Relaxed structures from a DFT study of the aqueous oxidation of the Ge-Si bond of GeF3-SiH3 (a cluster model of SiGe) by H2O2; 3 further explicit waters, multistep oxidation

They can include metastable forms and fragments. Learned potentials proposed many of the starting structures.

The reactants' complex (3 F, 1 Ge, 11 H, 5 O and 1 Si atoms, singlet), relaxed in B3LYP-D4 in a continuum of water:
21
pbc="F F F"
F -1.637 0.98 -0.577
Ge -0.116 1.884 -0.663
F -0.679 3.114 -1.83
F 0.83 0.929 -1.821
Si 0.904 2.886 1.266
O 0.564 0.005 0.991
O 1.682 -0.868 0.772
O -1.914 -1.92 -0.892
O 0.789 -1.851 -1.606
O -1.347 -1.634 1.769
H 2.27 2.335 1.32
H 0.045 2.518 2.406
H 0.89 4.341 1
H -0.153 -0.606 1.352
H 1.449 -1.306 -0.089
H -2.083 -0.966 -0.982
H -0.988 -2.016 -1.211
H 1.279 -2.491 -2.146
H 0.853 -0.999 -2.074
H -1.626 -1.88 0.85
H -1.01 -2.452 2.165

The products' complex (3 F, 1 Ge, 11 H, 5 O and 1 Si atoms, singlet), relaxed in B3LYP-D4 in a continuum of water:
21
pbc="F F F"
F 0.372 -0.866 -1.419
Ge -0.033 0.818 -0.871
F 0.014 1.443 -2.567
F -0.709 2.374 -0.25
Si 3.093 0.472 -0.729
O 1.671 1.229 -0.421
O -0.391 0.083 0.926
O 0.89 -2.095 1.565
O -1.973 0.308 -1.311
O -3.071 -0.148 1.071
H 4.18 1.364 -0.257
H 3.199 -0.822 -0.002
H 3.283 0.208 -2.179
H -1.346 -0.046 1.163
H 0.106 -0.77 1.159
H 1.793 -2.056 1.207
H 1.008 -2.16 2.527
H -2.416 0.972 -1.867
H -2.555 0.162 -0.514
H -3.508 -0.997 1.247
H -3.606 0.527 1.521

An intermediate (3 F, 1 Ge, 11 H, 5 O and 1 Si atoms, singlet), relaxed in B3LYP-D4 in a continuum of water:
21
pbc="F F F"
F 1.79 -1.342 1.88
Ge 2.174 0.378 2.606
F 0.339 0.727 2.856
F 2.134 1.169 0.886
Si 0.775 1.149 -2.648
O -1.899 0.628 1.461
O -1.674 1.554 0.385
O 0.35 -1.833 -0.174
O -2.019 -1.949 0.636
O 0.529 0.617 -1.078
H -0.289 0.512 -3.452
H 0.661 2.625 -2.7
H 2.115 0.732 -3.123
H -1.073 0.695 2.008
H -0.976 1.118 -0.163
H 0.916 -1.71 0.649
H 0.391 -0.939 -0.64
H -2.109 -1.002 0.919
H -0.647 -1.946 0.142
H 1.172 0.892 -0.367
H -2.659 -2.075 -0.084

An intermediate (3 F, 1 Ge, 11 H, 5 O and 1 Si atoms, singlet), relaxed in B3LYP-D4 in a continuum of water:
21
pbc="F F F"
F 0.518 0.373 -2.173
Ge 1.963 -0.688 -2.779
F 2.875 -0.447 -1.151
F 1.118 -2.271 -2.142
Si -0.586 3.037 1.041
O -0.446 1.358 0.81
O -1.236 0.998 -0.352
O 1.511 -0.59 1.163
O -2.212 -1.537 0.185
O 0.157 -2.498 0.237
H -2.008 3.384 1.25
H -0.036 3.746 -0.134
H 0.227 3.244 2.258
H 0.875 0.157 1.115
H -0.538 0.756 -1.024
H 0.715 -1.736 0.697
H 2.103 -0.46 0.387
H -2.661 -1.586 1.044
H -1.996 -0.584 0.051
H -0.82 -2.168 0.23
H 0.477 -2.49 -0.714
